Relaxed point defects in Zr2TiO6 (P42/mnm)

Each is one defect in a periodic cell, named by the atoms that it adds and removes. Nearby atoms may have rearranged, and its site needn't be the most stable one. Unless it was free, the lattice is the bulk crystal's, which may come from another functional.

Mn in place of one Zr atom (MnO48Ti8Zr15, charge +3), loosely relaxed in r2SCAN:
72
Lattice="-9.5525 0 0 0 -9.5525 0 -4.7763 -4.7763 9.4725" pbc="T T T"
Ti -4.738 -9.5 0.012
Ti -0.156 -9.469 0.016
O -3.35 -8.115 0.027
Ti -4.81 -4.869 0.011
Ti -9.541 -4.767 0.012
O -6.232 -1.382 0.014
O -6.189 -6.195 0.07
O -8.159 -3.292 0.077
O -1.392 -1.411 0.06
O -5.705 -8.647 1.485
O -8.678 -5.705 1.504
O -3.826 -5.685 1.452
O -5.63 -3.863 1.543
O -0.919 -3.856 1.497
Zr -2.495 -2.474 1.523
O -3.871 -0.905 1.522
O -0.835 -8.685 1.63
Zr -7.305 -7.276 1.637
Zr -2.266 -7.188 1.609
Zr -7.053 -2.418 1.612
O -8.694 -10.355 1.926
Zr -4.735 -4.907 3.117
O -10.86 -10.928 3.156
Zr -4.789 -9.49 3.158
O -3.319 -7.999 3.247
O -6.251 -6.316 3.227
Zr -9.552 -4.722 3.161
O -6.272 -10.991 3.293
Mn -9.593 -9.83 3.28
O -8.101 -8.164 3.307
O -11.064 -6.197 3.276
O -8.037 -3.291 3.262
O -3.243 -3.326 3.263
O -10.417 -8.712 4.357
O -8.703 -10.484 4.511
O -3.763 -10.552 4.675
Ti -7.212 -7.223 4.694
Ti -2.472 -7.052 4.721
O -8.566 -5.751 4.708
O -5.698 -3.826 4.692
Ti -7.003 -2.536 4.737
O -5.723 -8.559 4.804
O -3.803 -5.758 4.826
O -10.527 -3.751 4.766
Ti -2.492 -2.486 4.848
O -6.236 -11.05 6.217
O -11.053 -10.998 6.2
O -3.122 -8.185 6.186
O -8.142 -8.102 6.22
O -10.959 -6.341 6.216
O -6.298 -6.227 6.229
O -8.054 -3.276 6.19
Zr -4.721 -9.584 6.323
Zr -9.772 -9.362 6.348
Zr -9.506 -4.823 6.325
O -3.339 -3.288 6.275
Zr -4.865 -4.801 6.395
Zr -11.886 -11.926 7.945
Zr -7.26 -11.841 7.872
O -8.762 -10.424 7.87
O -5.632 -8.62 7.949
Zr -7.149 -7.191 7.854
Zr -12.005 -7.104 7.923
O -10.428 -13.406 7.969
O -5.757 -13.41 8.046
O -13.376 -10.444 8.021
O -10.528 -8.625 8.037
O -13.494 -5.679 8
O -8.612 -5.676 8.002
O -6.199 -10.946 9.443
O -8.139 -8.16 9.429
O -12.937 -12.966 9.45

Mn in place of one Zr atom (MnO48Ti8Zr15, charge +1, atomic moments summing to 2.1 μB), loosely relaxed in r2SCAN:
72
Lattice="-9.5525 0 0 0 -9.5525 0 -4.7763 -4.7763 9.4725" pbc="T T T"
O -3.349 -8.149 0.011
O -6.199 -6.194 0.013
O -1.408 -6.203 0.021
O -3.367 -3.357 0.025
O -6.2 -1.409 0.009
Ti -4.788 -0.002 -0.001
Ti -9.541 -9.538 0.076
O -5.699 -8.645 1.487
O -8.657 -5.69 1.483
O -3.872 -5.689 1.518
O -5.706 -3.86 1.484
O -0.898 -3.843 1.491
O -3.857 -0.891 1.487
O -0.863 -8.701 1.637
Zr -7.208 -7.192 1.595
Zr -2.378 -7.198 1.603
Zr -7.212 -2.373 1.584
Zr -2.325 -2.309 1.589
O -8.694 -0.872 1.669
Mn -9.495 -9.55 3.138
Zr -4.799 -9.558 3.145
Zr -9.558 -4.777 3.146
Zr -4.8 -4.722 3.119
O -6.228 -11.067 3.23
O -8.19 -8.175 3.204
O -6.289 -6.272 3.236
O -8.053 -3.326 3.241
O -3.277 -3.261 3.225
O -10.953 -10.928 3.254
O -3.31 -8.068 3.268
O -11.05 -6.245 3.258
O -10.449 -8.648 4.514
O -8.604 -10.489 4.554
Ti -11.91 -11.897 4.702
O -3.807 -10.529 4.728
O -5.775 -8.576 4.732
Ti -2.512 -7.042 4.72
O -8.577 -5.749 4.726
O -3.826 -5.729 4.733
O -10.535 -3.784 4.732
Ti -7.131 -2.419 4.709
Ti -7.153 -7.143 4.751
O -5.763 -3.795 4.762
O -11.031 -10.974 6.208
O -6.299 -11.004 6.221
O -8.126 -8.062 6.203
O -3.267 -8.088 6.194
O -11.017 -6.286 6.19
O -6.262 -6.268 6.214
O -3.289 -3.287 6.222
O -8.116 -3.24 6.221
Zr -9.414 -9.678 6.286
Zr -4.779 -9.556 6.315
Zr -9.553 -4.771 6.313
Zr -4.756 -4.751 6.385
Zr -7.145 -11.962 7.9
Zr -11.927 -11.918 7.885
O -10.425 -8.675 7.934
Zr -11.901 -7.197 7.88
Zr -7.195 -7.184 7.9
O -10.467 -13.411 7.97
O -5.677 -13.426 8.022
O -13.431 -10.463 7.973
O -8.622 -10.472 7.978
O -5.706 -8.648 7.968
O -13.402 -5.693 7.996
O -8.647 -5.68 7.969
O -6.171 -6.176 9.445
O -12.932 -12.936 9.459
Ti -4.794 -9.557 9.47
Ti -9.558 -9.531 9.47
O -12.924 -8.127 9.464

Mn in place of one Zr atom (MnO48Ti8Zr15, charge -1, atomic moments summing to 3.9 μB), loosely relaxed in r2SCAN:
72
Lattice="-9.5525 0 0 0 -9.5525 0 -4.7763 -4.7763 9.4725" pbc="T T T"
Ti -4.776 -9.551 0
O -8.15 -8.146 -0.001
O -3.355 -8.145 0.005
O -1.404 -6.194 0.005
Ti -0.001 -4.775 0.001
O -8.147 -3.354 0.004
O -6.194 -1.402 0.004
O -1.404 -1.4 -0.001
Ti -9.553 -9.555 0.097
O -5.686 -8.645 1.488
O -8.649 -5.683 1.489
O -3.859 -5.691 1.484
O -5.69 -3.859 1.487
O -0.904 -3.864 1.489
O -3.867 -0.9 1.489
O -0.875 -8.674 1.611
Zr -7.189 -7.183 1.601
Zr -2.376 -7.174 1.596
Zr -7.176 -2.375 1.593
Zr -2.375 -2.369 1.596
O -8.669 -0.879 1.597
Mn -9.55 -9.549 3.137
O -6.238 -11.039 3.239
Zr -4.78 -9.546 3.154
O -3.316 -8.059 3.237
O -11.043 -6.234 3.238
O -6.25 -6.25 3.231
Zr -9.556 -4.77 3.155
Zr -4.775 -4.774 3.159
O -8.064 -3.312 3.237
O -3.301 -3.3 3.231
O -11.051 -11.05 3.255
O -8.053 -8.051 3.255
O -8.601 -10.502 4.614
O -10.513 -8.591 4.625
Ti -11.907 -11.902 4.686
Ti -7.19 -11.913 4.713
O -3.809 -10.525 4.734
O -5.745 -8.574 4.741
Ti -11.916 -7.186 4.717
Ti -7.195 -7.19 4.69
O -3.794 -5.757 4.743
O -8.577 -5.741 4.735
O -10.529 -3.805 4.741
O -5.761 -3.79 4.741
O -11.031 -11.026 6.226
O -6.282 -11.007 6.217
Zr -9.556 -9.548 6.21
O -8.077 -8.073 6.224
O -3.273 -8.093 6.219
O -11.01 -6.277 6.219
O -6.254 -6.248 6.244
O -8.096 -3.268 6.217
O -3.304 -3.298 6.247
Zr -4.774 -9.552 6.313
Zr -9.551 -4.775 6.313
Zr -4.779 -4.773 6.344
Zr -11.949 -11.949 7.867
Zr -7.166 -11.938 7.878
O -8.649 -10.454 7.938
O -10.458 -8.646 7.94
Zr -11.94 -7.163 7.879
Zr -7.161 -7.161 7.87
O -10.459 -13.419 7.98
O -5.694 -13.41 8.007
O -13.422 -10.457 7.979
O -5.682 -8.643 7.98
O -13.413 -5.691 8.004
O -8.645 -5.679 7.978
Ti -9.559 -9.56 9.44
O -10.962 -10.96 9.471
O -8.139 -8.137 9.47

Mn in place of one Zr atom (MnO48Ti8Zr15, charge -3, atomic moments summing to 3.9 μB), loosely relaxed in r2SCAN:
72
Lattice="-9.5525 0 0 0 -9.5525 0 -4.7763 -4.7763 9.4725" pbc="T T T"
O -6.193 -6.19 0.007
O -3.361 -3.356 0.006
Ti -9.554 -9.55 0.079
O -0.919 -8.631 1.447
O -8.634 -0.916 1.446
O -5.702 -8.646 1.516
O -8.654 -5.695 1.507
O -3.866 -5.684 1.487
O -5.686 -3.864 1.487
O -0.905 -3.848 1.516
O -3.855 -0.896 1.507
Zr -7.199 -7.197 1.593
Zr -2.366 -7.185 1.577
Zr -7.19 -2.36 1.577
Zr -2.355 -2.353 1.592
Zr -4.778 -9.548 3.149
Zr -9.555 -4.772 3.149
O -6.241 -11.038 3.236
Mn -9.555 -9.548 3.162
O -3.307 -8.067 3.236
O -6.262 -6.256 3.221
O -11.036 -6.244 3.237
Zr -4.778 -4.772 3.173
O -8.065 -3.309 3.236
O -3.296 -3.289 3.22
O -11.035 -11.028 3.255
O -8.076 -8.068 3.255
Ti -11.904 -11.899 4.689
Ti -7.213 -11.89 4.73
O -3.798 -10.516 4.736
O -5.756 -8.583 4.732
Ti -11.892 -7.211 4.732
Ti -7.204 -7.199 4.69
O -8.586 -5.753 4.736
O -3.809 -5.743 4.725
O -10.52 -3.795 4.732
O -5.745 -3.806 4.733
O -8.534 -10.569 4.775
O -10.571 -8.532 4.788
O -11.024 -11.025 6.229
O -6.241 -11.034 6.24
O -8.078 -8.08 6.228
O -3.318 -8.061 6.238
O -6.255 -6.255 6.236
O -11.042 -6.232 6.238
O -8.068 -3.309 6.239
O -3.296 -3.296 6.237
Zr -9.548 -9.556 6.269
Zr -4.777 -9.55 6.32
Zr -9.553 -4.773 6.32
Zr -4.773 -4.778 6.32
Zr -7.152 -11.951 7.896
Zr -11.95 -11.944 7.869
O -13.41 -10.462 7.95
Zr -11.951 -7.152 7.892
Zr -7.16 -7.154 7.869
O -8.641 -5.693 7.95
O -10.462 -13.412 7.96
O -5.691 -13.412 7.964
O -8.648 -10.456 7.962
O -10.458 -8.645 7.959
O -5.691 -8.641 7.96
O -13.413 -5.69 7.965
O -12.915 -12.912 9.448
O -6.191 -6.188 9.448
Ti -9.554 -14.326 9.469
O -8.142 -12.9 9.468
O -6.203 -10.96 9.468
Ti -9.555 -9.551 9.471
Ti -4.777 -9.549 9.469
O -12.901 -8.14 9.468
O -10.963 -6.202 9.468

Mn in place of one Zr atom (MnO48Ti8Zr15, charge -2, atomic moments summing to 4.8 μB), loosely relaxed in r2SCAN:
72
Lattice="-9.5525 0 0 0 -9.5525 0 -4.7763 -4.7763 9.4725" pbc="T T T"
O -6.194 -6.19 0.008
Ti -4.781 -4.777 0
O -3.358 -3.356 0.007
Ti -9.556 -9.55 0.082
O -0.923 -8.627 1.444
O -8.631 -0.919 1.443
O -5.695 -8.654 1.491
O -8.657 -5.692 1.49
O -3.862 -5.688 1.483
O -5.69 -3.86 1.484
O -0.896 -3.856 1.492
O -3.859 -0.893 1.49
Zr -7.199 -7.194 1.593
Zr -2.367 -7.184 1.593
Zr -7.188 -2.36 1.593
Zr -2.361 -2.355 1.59
O -6.244 -11.033 3.237
Mn -9.553 -9.551 3.162
Zr -4.778 -9.548 3.153
O -3.308 -8.067 3.236
O -6.262 -6.26 3.222
O -11.035 -6.242 3.237
Zr -9.553 -4.771 3.154
Zr -4.778 -4.774 3.175
O -8.07 -3.306 3.236
O -3.292 -3.289 3.222
O -11.034 -11.031 3.255
O -8.073 -8.07 3.255
Ti -11.9 -11.896 4.684
Ti -7.216 -11.887 4.737
O -3.799 -10.517 4.731
O -5.754 -8.582 4.735
Ti -11.889 -7.214 4.736
Ti -7.205 -7.202 4.686
O -8.586 -5.751 4.732
O -3.806 -5.744 4.726
O -10.521 -3.796 4.736
O -5.747 -3.804 4.729
O -8.532 -10.571 4.78
O -10.573 -8.531 4.783
O -11.028 -11.024 6.226
O -6.235 -11.033 6.242
O -8.079 -8.076 6.226
O -3.317 -8.067 6.241
O -6.259 -6.256 6.237
O -11.036 -6.232 6.241
O -8.07 -3.315 6.241
O -3.296 -3.292 6.238
Zr -9.552 -9.552 6.273
Zr -4.776 -9.55 6.313
Zr -9.551 -4.774 6.314
Zr -4.776 -4.775 6.316
Zr -7.153 -11.951 7.878
Zr -11.948 -11.948 7.866
Zr -7.159 -7.157 7.866
Zr -11.953 -7.149 7.878
O -10.457 -13.415 7.976
O -5.695 -13.409 7.968
O -13.417 -10.453 7.974
O -8.646 -10.458 7.964
O -10.461 -8.643 7.965
O -5.687 -8.645 7.976
O -13.411 -5.693 7.965
O -8.649 -5.685 7.974
O -12.914 -12.91 9.447
O -6.193 -6.189 9.448
O -8.158 -12.915 9.467
O -6.187 -10.945 9.467
Ti -4.777 -9.549 9.467
O -12.917 -8.155 9.468
O -10.948 -6.186 9.467
Ti -9.553 -4.773 9.467

Mn in place of one Zr atom (MnO48Ti8Zr15, charge +2, atomic moments summing to 1.2 μB), loosely relaxed in r2SCAN:
72
Lattice="-9.5525 0 0 0 -9.5525 0 -4.7763 -4.7763 9.4725" pbc="T T T"
Ti -9.529 -9.526 0.044
O -6.194 -6.194 0.009
O -1.407 -6.208 0.024
O -3.362 -3.361 0.039
O -6.21 -1.404 0.025
Ti -4.761 -4.758 0.052
O -5.691 -8.649 1.487
O -8.65 -5.687 1.486
O -3.87 -5.696 1.504
O -5.698 -3.869 1.506
O -0.889 -3.84 1.488
O -3.843 -0.886 1.487
O -0.868 -8.702 1.639
Zr -7.193 -7.19 1.595
Zr -2.382 -7.217 1.594
Zr -7.22 -2.38 1.591
Zr -2.306 -2.302 1.586
O -8.707 -0.867 1.64
Zr -4.793 -9.563 3.145
Mn -9.528 -9.525 3.081
Zr -9.569 -4.786 3.143
Zr -4.756 -4.755 3.123
O -6.247 -11.061 3.25
O -8.187 -8.189 3.196
O -6.279 -6.278 3.24
O -11.065 -6.242 3.25
O -3.264 -3.263 3.22
O -10.924 -10.925 3.263
O -3.316 -8.063 3.264
O -8.068 -3.31 3.265
O -8.63 -10.462 4.506
O -10.469 -8.627 4.503
Ti -11.927 -11.925 4.72
O -3.795 -10.535 4.726
O -5.767 -8.571 4.73
Ti -7.146 -7.143 4.748
Ti -2.507 -7.054 4.72
O -8.574 -5.763 4.723
O -3.822 -5.735 4.749
O -10.538 -3.793 4.733
O -5.738 -3.82 4.749
Ti -7.056 -2.505 4.719
O -10.998 -10.993 6.194
O -6.306 -11.003 6.189
O -8.11 -8.103 6.183
O -3.255 -8.096 6.204
O -11.004 -6.307 6.188
O -6.268 -6.263 6.219
O -8.098 -3.254 6.203
O -3.292 -3.286 6.219
Zr -4.773 -9.552 6.311
Zr -9.552 -4.776 6.312
Zr -9.555 -9.543 6.401
Zr -4.763 -4.758 6.393
Zr -11.92 -11.921 7.887
Zr -7.165 -11.925 7.89
Zr -11.929 -7.159 7.895
Zr -7.185 -7.185 7.905
O -10.471 -13.425 7.969
O -5.681 -13.407 8.009
O -13.426 -10.467 7.969
O -8.64 -10.442 7.967
O -5.704 -8.658 7.968
O -10.449 -8.636 7.974
O -13.41 -5.676 8.005
O -8.66 -5.702 7.968
O -6.174 -6.171 9.428
O -12.937 -12.933 9.459
O -8.127 -12.919 9.463
Ti -4.789 -9.564 9.471
O -12.924 -8.123 9.464
Ti -9.562 -4.785 9.471

Mn in place of one Zr atom (MnO96Ti16Zr31, atomic moments summing to 2.9 μB), relaxed in r2SCAN:
144
Lattice="0 9.5525 -9.4725 9.5525 0 -9.4725 -9.5525 0 -9.4725" pbc="T T T"
O -1.393 8.159 -25.174
O 0.932 8.63 -23.835
O -0.972 5.761 -23.688
Ti -2.345 7.208 -23.702
O -3.792 8.582 -23.689
O 1.449 6.294 -22.207
O -1.472 8.081 -22.19
O 3.263 8.103 -22.207
Zr -0.005 4.781 -22.096
Zr -4.771 9.547 -22.096
Zr -2.394 7.159 -20.534
Zr 2.372 7.181 -20.539
O 0.904 8.654 -20.483
O 0.917 3.877 -20.44
O -0.92 5.677 -20.435
O 3.863 5.69 -20.439
O -3.876 8.634 -20.435
O 5.676 8.637 -20.441
O 1.405 6.194 -18.952
O -1.408 8.145 -18.954
O 3.361 8.148 -18.95
Ti -0.002 9.551 -18.986
Ti 0.002 0.001 -18.854
O -1.395 3.348 -18.927
O 3.358 3.357 -18.919
Ti -4.776 4.777 -18.934
Ti 0.005 4.778 -18.944
Ti 4.775 4.776 -18.932
O -3.367 6.187 -18.942
O 6.194 6.195 -18.918
O -6.204 8.158 -18.927
Ti 4.776 9.547 -18.941
O -0.904 5.692 -17.454
O -3.86 8.649 -17.454
O 0.906 8.648 -17.459
O -3.861 3.86 -17.445
O 0.907 3.867 -17.448
O -5.694 5.692 -17.445
O 3.864 5.686 -17.444
Zr -2.385 7.168 -17.363
Zr 2.381 7.172 -17.362
O 5.69 8.649 -17.447
O -0.866 0.866 -17.293
Zr 2.335 2.335 -17.335
Zr -2.359 2.357 -17.346
Zr -7.196 7.194 -17.346
Zr 7.218 7.219 -17.34
O -8.686 8.687 -17.294
Mn 0.015 0.016 -15.765
Zr -4.777 4.779 -15.807
Zr 0.001 4.782 -15.793
Zr 4.781 4.781 -15.791
O 1.382 1.382 -15.721
O -3.322 1.498 -15.701
O -6.254 3.298 -15.695
O -1.497 3.323 -15.703
O 3.267 3.267 -15.708
O -8.056 6.233 -15.701
O -3.296 6.257 -15.699
O 1.472 6.265 -15.7
O 6.286 6.287 -15.708
O -6.23 8.055 -15.703
O -1.478 8.075 -15.698
O 3.289 8.08 -15.701
O -0.922 0.931 -14.364
O -5.756 0.977 -14.199
O 3.793 0.974 -14.216
Ti -2.401 2.404 -14.233
Ti 2.377 2.377 -14.2
O -8.575 3.798 -14.199
O -3.791 3.793 -14.2
O 0.974 3.794 -14.217
O 5.754 3.8 -14.215
O -5.76 5.762 -14.201
O -0.977 5.757 -14.2
O 3.799 5.754 -14.214
Ti -7.152 7.156 -14.233
Ti -2.382 7.171 -14.201
Ti 2.379 7.175 -14.205
O -3.796 8.576 -14.201
O 0.976 8.578 -14.19
Zr 0.002 0.005 -12.734
O -3.259 1.45 -12.735
O 1.478 1.479 -12.714
O 6.256 1.48 -12.708
O -6.254 3.299 -12.709
O -1.45 3.263 -12.734
O 3.291 3.29 -12.733
O 8.073 3.298 -12.708
O -3.298 6.256 -12.711
O 1.48 6.257 -12.709
O 6.264 6.265 -12.728
O -1.479 8.074 -12.7
O 3.298 8.073 -12.708
Zr 4.775 0.005 -12.625
Zr -4.777 4.778 -12.611
Zr 0.005 4.775 -12.625
Zr 4.789 4.79 -12.624
Zr -2.373 2.374 -11.067
Zr 2.391 2.391 -11.051
O -5.676 0.917 -10.968
O -0.9 0.904 -11.01
O 3.878 0.92 -10.963
Zr -7.15 2.402 -11.042
Zr 7.169 2.385 -11.045
O -3.863 3.865 -10.967
O 0.92 3.879 -10.963
O 5.685 3.866 -10.963
O -0.917 5.676 -10.968
O 3.865 5.685 -10.963
Zr -2.403 7.15 -11.042
Zr 2.385 7.169 -11.045
O 8.643 0.91 -10.918
O 0.91 8.644 -10.918
Ti -4.775 0.005 -9.471
O -8.158 1.396 -9.475
O -3.359 1.407 -9.479
O 1.411 1.412 -9.478
O 6.205 1.395 -9.455
O -1.405 3.361 -9.478
O 3.366 3.366 -9.466
Ti -0.006 4.776 -9.468
O 1.394 6.206 -9.456
O -1.395 8.157 -9.476
O -5.686 0.907 -7.976
O -0.905 0.906 -7.986
O 3.861 0.905 -7.981
O -3.866 3.865 -7.972
O 0.906 3.862 -7.981
O -0.905 5.689 -7.974
Zr -2.382 2.381 -7.889
Zr 2.387 2.387 -7.881
Zr -4.771 0.002 -6.321
Zr 0 0.001 -6.316
Zr 4.771 -0.001 -6.32
Zr -0.001 4.771 -6.32
O -3.289 1.473 -6.227
O 1.478 1.479 -6.222
O -1.472 3.29 -6.228
O -0.975 0.976 -4.717
Ti -2.378 2.379 -4.732
Ti 2.383 2.383 -4.725
O 1.478 1.479 -3.228
Zr 0 0 -3.103
